Relaxed point defects in Sr4Ta2O9 (P-3c1)

Each is one defect in a periodic cell, named by the atoms that it adds and removes. Nearby atoms may have rearranged, and its site needn't be the most stable one. Unless it was free, the lattice is the bulk crystal's, which may come from another functional.

Ta in place of one Sr atom (O54Sr23Ta13, charge +1, atomic moments summing to 1.5 μB), loosely relaxed in r2SCAN:
90
Lattice="8.8567 5.1134 0 0 10.2268 0 0 0 15.1723" pbc="T T T"
Sr 2.941 8.52 0.388
Sr 5.895 3.417 0.454
Sr 8.833 8.533 0.604
O 6.452 8.568 1.329
O 1.122 1.353 1.39
O 3.544 3.542 1.418
O 1.217 5.445 1.361
O 7.18 5.382 1.449
O 4.003 6.473 1.386
O 0.645 8.64 1.423
O 4.174 10.489 1.377
O 6.978 11.527 1.388
Ta 2.902 5.177 2.199
Ta 0.06 10.24 2.23
Ta 5.854 10.176 2.157
Sr 2.968 1.787 3.098
Sr 5.914 6.795 3.073
Sr 8.78 11.907 3.084
O 5.156 8.988 3.729
O 5.432 11.458 3.746
O 1.925 3.857 3.804
O 4.303 4.972 3.78
O 2.23 6.418 3.753
O 7.623 9.862 3.763
O 1.454 10.268 3.782
O 8.085 14.234 3.818
O 8.156 6.653 3.898
Sr 2.941 8.55 4.58
Ta 0.05 3.405 4.688
Sr 5.919 13.627 4.666
Ta 2.893 5.083 5.283
Ta 8.846 5.212 5.318
Ta 6.009 10.127 5.275
O 0.713 1.786 6.049
O 1.078 4.829 6.017
O 7.028 8.636 6.014
O 6.728 11.709 6.1
O 3.914 3.694 6.151
O 7.163 4.932 6.214
O 3.503 6.654 6.188
O 1.077 9.02 6.214
O 4.333 9.964 6.167
Sr 5.847 6.786 7.194
Sr 0.07 6.865 7.18
Sr 2.953 11.886 7.193
Sr 8.826 8.522 8.01
Sr 2.967 8.533 8.085
Sr 5.922 13.617 8.104
O 5.279 8.63 8.948
O 7.598 10.488 8.933
O 4.841 11.574 8.949
O 2.294 3.52 8.952
O 4.659 5.317 8.978
O 1.909 6.468 8.962
O 7.8 6.457 8.967
O 1.698 10.457 8.984
O 8.212 13.746 8.982
Ta 2.946 5.096 9.845
Ta 5.913 10.228 9.83
Ta 8.85 5.116 9.863
Sr 2.949 1.707 10.614
Sr 5.903 6.825 10.613
Sr 8.852 11.916 10.611
O 4.437 10.208 11.347
O 0.731 1.261 11.393
O 3.687 3.844 11.378
O 1.486 5.092 11.368
O 7.385 5.123 11.393
O 3.674 6.383 11.366
O 0.71 8.947 11.391
O 6.657 8.976 11.355
O 6.614 11.51 11.357
Sr 2.94 8.523 12.142
Sr 5.902 3.416 12.177
Sr 8.855 8.516 12.21
Ta 2.947 5.118 12.919
Ta 8.851 5.11 12.937
Ta 5.891 10.229 12.904
O 1.888 3.79 13.808
O 4.641 4.877 13.8
O 2.299 6.714 13.774
O 8.228 6.696 13.82
O 4.841 8.865 13.759
O 1.699 9.982 13.793
O 7.576 9.992 13.788
O 5.24 11.813 13.784
O 7.788 13.993 13.816
Sr 2.915 1.733 14.721
Sr 5.919 6.822 14.708
Sr 8.841 11.908 14.71

Ta in place of one Sr atom (O54Sr23Ta13, charge -1), loosely relaxed in r2SCAN:
90
Lattice="8.8567 5.1134 0 0 10.2268 0 0 0 15.1723" pbc="T T T"
Sr 2.996 8.552 0.599
Sr 5.936 13.468 0.7
O 3.491 3.393 1.092
O 1.328 5.374 1.076
O 4.245 6.288 1.093
O 1.24 1.085 1.533
Sr 0.052 3.181 1.462
O 6.454 8.395 1.451
O 4.31 10.428 1.472
O 7.08 11.397 1.504
O 0.954 8.454 1.83
Ta 3.024 5.099 1.89
O 7.233 4.806 2.196
Ta 5.963 10.043 2.303
Ta 0.244 10.064 2.68
Sr 3.155 1.834 3.038
Sr 0.205 6.522 3.162
Sr 5.918 6.621 3.23
O 1.62 3.848 3.392
O 4.257 4.427 3.435
O 2.623 6.306 3.419
O 8.448 7.009 3.789
O 7.602 9.788 3.773
O 5.454 11.377 3.823
O 5.178 8.86 3.866
O 1.738 10.503 4.115
Sr 6.198 13.607 4.498
O 8.735 13.641 4.491
Sr 2.856 8.424 4.704
Ta 0.254 3.45 4.915
Ta 2.878 4.786 5.013
Ta 0.065 0.234 5.344
Ta 6.052 10.142 5.353
O 0.884 5.319 5.513
O 7.039 5.281 5.841
O 4.043 3.507 5.921
O 3.567 6.366 5.955
O 7.339 8.903 6.177
O 6.568 11.78 6.206
O 0.536 2.077 6.321
O 4.492 9.687 6.32
O 1.304 9.396 6.555
Sr 0.027 7.184 6.856
Sr 5.745 7.009 7.04
Sr 2.855 11.804 6.968
Sr 5.67 3.371 8.028
Sr 2.884 8.621 8.282
Sr 8.774 8.654 8.326
O 2.422 3.496 8.58
O 4.601 5.558 8.639
O 1.665 6.418 8.571
O 7.439 10.569 9.025
O 4.685 11.556 8.974
O 5.215 8.67 9.061
O 7.947 13.912 9.187
O 7.832 6.625 9.31
Ta 2.882 5.169 9.386
O 1.626 10.382 9.384
Ta 5.787 10.29 9.914
Ta 8.736 5.157 10.149
Sr 2.86 1.98 10.647
Sr 0.018 6.756 10.556
Sr 5.655 6.79 10.655
O 3.992 4.179 10.875
O 1.419 4.703 10.865
O 3.161 6.657 10.854
O 6.607 11.537 11.439
O 6.485 8.959 11.481
O 4.317 10.409 11.451
O 7.33 5.43 11.734
O 0.37 8.87 11.658
O 0.855 1.174 11.762
Sr 5.935 3.5 12.232
Sr 2.759 8.689 12.155
Ta 2.905 5.2 12.432
Sr 8.77 8.484 12.369
Ta 5.809 10.317 12.967
O 2.317 3.577 13.202
Ta 8.786 5.136 13.23
O 4.616 5.486 13.181
O 1.893 6.549 13.302
O 4.691 8.975 13.808
O 7.49 10.049 13.814
O 5.203 11.924 13.854
O 1.591 9.748 14.035
O 7.581 14.122 14.109
O 8.391 6.763 14.169
Sr 5.959 7.009 14.573
Sr 2.792 1.663 14.651
Sr 8.816 11.897 14.765

Ta in place of one Sr atom (O54Sr23Ta13, charge -3), loosely relaxed in r2SCAN:
90
Lattice="8.8567 5.1134 0 0 10.2268 0 0 0 15.1723" pbc="T T T"
Sr 5.861 3.509 0.508
Sr 2.928 8.422 0.484
O 1.316 5.597 1.146
O 4.147 6.415 1.199
O 6.356 8.65 1.303
O 6.886 11.603 1.331
O 7.181 5.436 1.414
O 0.65 8.721 1.394
O 1.091 1.425 1.495
O 3.565 3.493 1.464
Sr 8.815 8.679 1.546
O 4.049 10.468 1.461
Ta 2.958 5.226 2.16
Ta 5.785 10.258 2.204
Ta 0.013 0.046 2.309
Sr 8.85 12.005 3.025
Sr 5.912 6.869 3.065
Sr 2.887 1.926 3.323
O 1.525 4.063 3.422
O 2.355 6.646 3.461
O 7.536 9.906 3.456
O 4.374 5.133 3.688
O 5.383 11.566 3.741
O 8.196 6.535 3.817
O 5.196 9.047 3.779
O 1.472 10.261 3.847
O 8.051 14.169 3.771
Sr 5.831 3.51 4.66
Sr 2.999 8.602 4.655
Ta 0.003 4.28 4.956
Ta 2.621 5.109 5.049
Ta 6.199 10.275 5.269
Ta 8.853 5.275 5.359
O 3.431 3.36 5.49
O 3.392 6.624 6.1
O 7.178 8.681 6.124
O 7.101 5.028 6.207
O 0.996 8.95 6.204
O 0.785 1.567 6.31
O 4.466 9.788 6.321
O 6.34 11.939 6.316
O 1.151 4.675 6.542
Sr 5.713 6.966 7.007
Sr 8.84 11.889 7.033
Sr 3.178 11.837 7.12
Sr 2.889 8.493 7.994
Sr 0.04 3.237 8.09
Sr 6.076 13.677 8.14
O 4.691 5.391 8.794
O 2.473 3.428 8.867
O 1.901 6.435 8.91
O 7.814 6.34 9.037
O 5.204 8.616 9.047
O 7.616 10.364 9.015
O 1.773 10.408 9.097
O 4.943 11.626 9.081
O 8.281 13.681 9.052
Ta 3.002 5.075 9.671
Ta 0.052 10.172 9.922
Ta 5.927 10.186 9.883
Sr 0.091 6.691 10.589
Sr 5.903 6.748 10.584
Sr 2.984 1.79 10.677
O 3.953 3.948 11.179
O 1.554 4.861 11.199
O 3.598 6.437 11.203
O 0.773 1.219 11.444
O 7.417 5.083 11.434
O 6.619 8.885 11.436
O 4.449 10.263 11.417
O 6.714 11.436 11.433
O 0.707 8.861 11.457
Sr 2.967 8.538 12.138
Sr 5.99 13.57 12.213
Sr 0.012 3.375 12.372
Ta 3.054 5.102 12.753
Ta 0.02 10.17 12.988
Ta 5.87 10.224 12.964
O 2.189 3.611 13.539
O 4.752 5.009 13.639
O 2.225 6.617 13.583
O 8.267 6.632 13.826
O 4.809 8.853 13.791
O 1.721 9.916 13.836
O 7.562 10.004 13.807
O 5.196 11.811 13.811
O 7.784 13.971 13.863
Sr 6.03 6.906 14.742
Sr 8.814 11.882 14.716
Sr 2.83 1.696 14.899

Ta in place of one Sr atom (O54Sr23Ta13, charge -2, atomic moments summing to 0.8 μB), loosely relaxed in r2SCAN:
90
Lattice="8.8567 5.1134 0 0 10.2268 0 0 0 15.1723" pbc="T T T"
Sr 5.882 3.488 0.506
Sr 2.947 8.477 0.468
O 1.312 5.556 1.172
O 4.141 6.441 1.21
O 6.351 8.616 1.274
O 6.921 11.576 1.315
O 3.564 3.512 1.446
O 4.097 10.516 1.438
O 1.127 1.38 1.529
O 7.191 5.419 1.47
Sr 8.84 8.615 1.458
O 0.677 8.696 1.453
Ta 2.976 5.243 2.116
Ta 5.821 10.226 2.159
Ta 0.029 0.028 2.353
Sr 8.813 11.962 3.031
Sr 5.927 6.889 3.102
Sr 2.939 1.904 3.312
O 7.581 9.765 3.399
O 1.556 3.982 3.466
O 2.324 6.58 3.491
O 4.342 5.112 3.672
O 5.126 9.096 3.743
O 5.538 11.563 3.743
O 8.094 14.143 3.83
O 8.192 6.518 3.859
O 1.488 10.288 3.907
Sr 5.847 3.532 4.679
Sr 2.951 8.568 4.655
Ta 8.849 9.307 4.904
Ta 2.628 5.1 5.072
Ta 6.084 10.304 5.283
Ta 8.85 5.267 5.4
O 3.457 3.358 5.507
O 7.094 8.69 5.984
O 3.385 6.599 6.108
O 7.094 5.008 6.238
O 1.006 8.946 6.252
O 4.433 9.845 6.285
O 6.3 11.942 6.336
O 0.721 1.587 6.359
O 1.125 4.6 6.5
Sr 5.729 6.932 7.039
Sr 8.807 11.86 7.031
Sr 3.099 11.871 7.15
Sr 2.853 8.495 8.04
Sr 0.026 3.253 8.151
Sr 6.047 13.661 8.173
O 4.67 5.392 8.807
O 2.439 3.432 8.895
O 1.864 6.418 8.896
O 5.221 8.612 8.983
O 7.596 10.406 8.953
O 4.89 11.608 9.04
O 7.81 6.36 9.083
O 1.75 10.399 9.147
O 8.248 13.704 9.101
Ta 2.982 5.085 9.692
Ta 5.91 10.195 9.836
Ta 0.032 10.181 9.982
Sr 0.059 6.684 10.597
Sr 5.873 6.781 10.594
Sr 3.004 1.788 10.696
O 3.942 3.962 11.201
O 1.54 4.871 11.221
O 3.566 6.455 11.199
O 6.661 8.922 11.375
O 4.443 10.209 11.365
O 6.652 11.476 11.368
O 0.818 1.2 11.51
O 7.412 5.18 11.512
O 0.638 8.845 11.516
Sr 2.928 8.55 12.144
Sr 6.006 13.608 12.214
Sr 0.01 3.367 12.374
Ta 3.043 5.112 12.772
Ta 5.867 10.236 12.913
Ta 0.021 10.196 13.048
O 2.15 3.658 13.588
O 2.256 6.641 13.62
O 4.738 4.998 13.66
O 4.837 8.845 13.751
O 7.567 10.059 13.752
O 5.169 11.811 13.763
O 8.319 6.666 13.916
O 1.727 9.905 13.879
O 7.769 13.998 13.914
Sr 6.027 6.878 14.719
Sr 8.845 11.896 14.707
Sr 2.832 1.715 14.875

Ta in place of one Sr atom (O54Sr23Ta13, atomic moments summing to 0.7 μB), loosely relaxed in r2SCAN:
90
Lattice="8.8567 5.1134 0 0 10.2268 0 0 0 15.1723" pbc="T T T"
Sr 2.994 8.488 0.428
Sr 5.932 13.614 0.482
Sr 0.049 3.372 0.693
O 3.565 3.461 1.309
O 1.265 5.428 1.273
O 4.136 6.391 1.259
O 1.196 1.296 1.358
O 7.244 5.36 1.446
O 6.519 8.52 1.376
O 0.702 8.61 1.432
O 4.246 10.415 1.424
O 7.007 11.501 1.468
Ta 2.983 5.149 2.084
Ta 0.122 10.215 2.231
Ta 5.93 10.114 2.252
Sr 3.018 1.765 3.052
Sr 5.979 6.727 3.108
Sr 0.044 6.703 3.179
O 2.423 6.413 3.544
O 1.762 3.811 3.61
O 4.255 4.767 3.668
O 8.319 6.718 3.837
O 5.17 8.889 3.794
O 7.545 9.881 3.811
O 1.504 10.242 3.79
O 5.354 11.405 3.814
O 8.093 14.241 3.808
Sr 2.939 8.477 4.631
Sr 5.914 13.597 4.645
Ta 0.21 3.552 4.948
Ta 2.744 4.97 5.186
Ta 8.821 5.244 5.281
Ta 6.009 10.141 5.319
O 0.736 5.53 5.394
O 0.613 1.819 6.08
O 3.974 3.733 6.133
O 7.114 5.025 6.14
O 7.171 8.748 6.109
O 3.345 6.57 6.207
O 1.044 9.104 6.249
O 4.353 9.855 6.227
O 6.616 11.747 6.182
Sr 2.864 1.807 7.099
Sr 5.71 6.818 7.123
Sr 0.013 6.918 7.173
Sr 5.843 3.414 8.04
Sr 2.913 8.587 8.058
Sr 8.749 8.493 8.15
O 4.805 11.59 8.947
O 2.265 3.541 8.95
O 4.629 5.356 8.967
O 7.736 6.444 8.999
O 1.865 6.499 8.985
O 5.249 8.64 8.955
O 1.634 10.484 9.001
O 7.569 10.504 8.957
O 8.123 13.767 9.033
Ta 2.92 5.128 9.831
Ta 5.871 10.25 9.823
Ta 8.804 5.12 9.893
Sr 2.934 1.722 10.594
Sr 5.866 6.844 10.613
Sr 8.824 11.909 10.625
O 4.415 10.208 11.348
O 0.739 1.258 11.425
O 3.699 3.861 11.352
O 1.468 5.076 11.363
O 3.641 6.395 11.351
O 0.67 8.941 11.413
O 6.663 8.985 11.355
O 6.581 11.514 11.358
O 7.37 5.184 11.457
Sr 5.91 3.427 12.175
Sr 2.92 8.525 12.15
Sr 8.853 8.509 12.252
Ta 2.956 5.11 12.909
Ta 5.902 10.226 12.905
Ta 0.006 10.223 12.974
O 1.924 3.756 13.783
O 4.66 4.892 13.763
O 2.296 6.701 13.763
O 4.857 8.85 13.75
O 1.712 9.946 13.808
O 7.584 10.009 13.788
O 5.258 11.814 13.785
O 7.786 13.997 13.839
O 8.288 6.702 13.874
Sr 5.971 6.811 14.71
Sr 2.952 11.926 14.708
Sr 0.004 6.789 14.767

Ta in place of one Sr atom (O54Sr23Ta13, charge +2, atomic moments summing to 0.8 μB), loosely relaxed in r2SCAN:
90
Lattice="8.8567 5.1134 0 0 10.2268 0 0 0 15.1723" pbc="T T T"
Sr 2.952 8.516 0.339
Sr 5.9 3.41 0.429
Sr 0.001 3.411 0.565
O 1.162 1.345 1.358
O 3.533 3.548 1.426
O 7.21 5.397 1.414
O 1.207 5.452 1.358
O 4.005 6.485 1.396
O 0.657 8.627 1.385
O 6.485 8.551 1.357
O 4.185 10.455 1.39
O 6.966 11.515 1.421
Ta 2.901 5.192 2.179
Ta 5.857 10.147 2.173
Ta 0.09 10.228 2.17
Sr 2.987 1.774 3.07
Sr 5.946 6.749 3.068
Sr 8.775 11.932 3.067
O 1.775 3.766 3.835
O 4.237 4.93 3.781
O 2.195 6.36 3.764
O 8.271 6.812 3.845
O 5.206 8.952 3.759
O 7.67 9.893 3.848
O 1.454 10.253 3.756
O 5.421 11.433 3.778
O 8.048 14.327 3.77
Sr 2.954 8.522 4.566
Ta 0 3.41 4.729
Sr 5.905 3.409 4.672
Ta 0.015 0.108 5.296
Ta 2.857 5.076 5.303
Ta 5.991 10.163 5.299
O 0.722 1.814 6.021
O 1.026 4.82 6.027
O 7.121 8.698 6.023
O 3.878 3.684 6.137
O 7.16 5.026 6.136
O 6.679 11.744 6.138
O 3.475 6.627 6.194
O 1.049 9.02 6.186
O 4.339 9.919 6.19
Sr 5.857 6.83 7.208
Sr 0.039 6.853 7.206
Sr 2.971 11.879 7.21
Sr 0.003 3.407 8.068
Sr 2.952 8.519 8.116
Sr 5.908 13.634 8.133
O 7.788 6.453 8.947
O 7.605 10.48 8.948
O 2.326 3.513 8.953
O 4.66 5.347 8.966
O 1.896 6.456 8.963
O 5.269 8.634 8.958
O 1.698 10.47 8.959
O 4.849 11.583 8.962
O 8.214 13.741 8.961
Ta 2.955 5.101 9.846
Ta 8.85 5.116 9.841
Ta 5.915 10.229 9.84
Sr 2.947 1.703 10.625
Sr 0.001 6.808 10.624
Sr 5.914 6.822 10.624
O 0.713 1.272 11.361
O 3.694 3.843 11.375
O 1.494 5.094 11.367
O 7.39 5.097 11.367
O 3.686 6.376 11.363
O 0.736 8.959 11.358
O 6.657 8.972 11.36
O 4.443 10.216 11.357
O 6.626 11.503 11.368
Sr 2.953 8.518 12.125
Sr 0.003 3.407 12.198
Sr 5.904 13.635 12.174
Ta 2.955 5.113 12.917
Ta 0.002 10.22 12.911
Ta 5.9 10.225 12.912
O 1.894 3.782 13.802
O 4.649 4.874 13.802
O 2.303 6.712 13.764
O 8.236 6.692 13.794
O 4.845 8.861 13.762
O 1.71 9.986 13.762
O 7.584 9.974 13.796
O 5.26 11.812 13.796
O 7.802 13.988 13.796
Sr 2.928 1.724 14.689
Sr 5.941 6.824 14.688
Sr 8.844 11.898 14.687
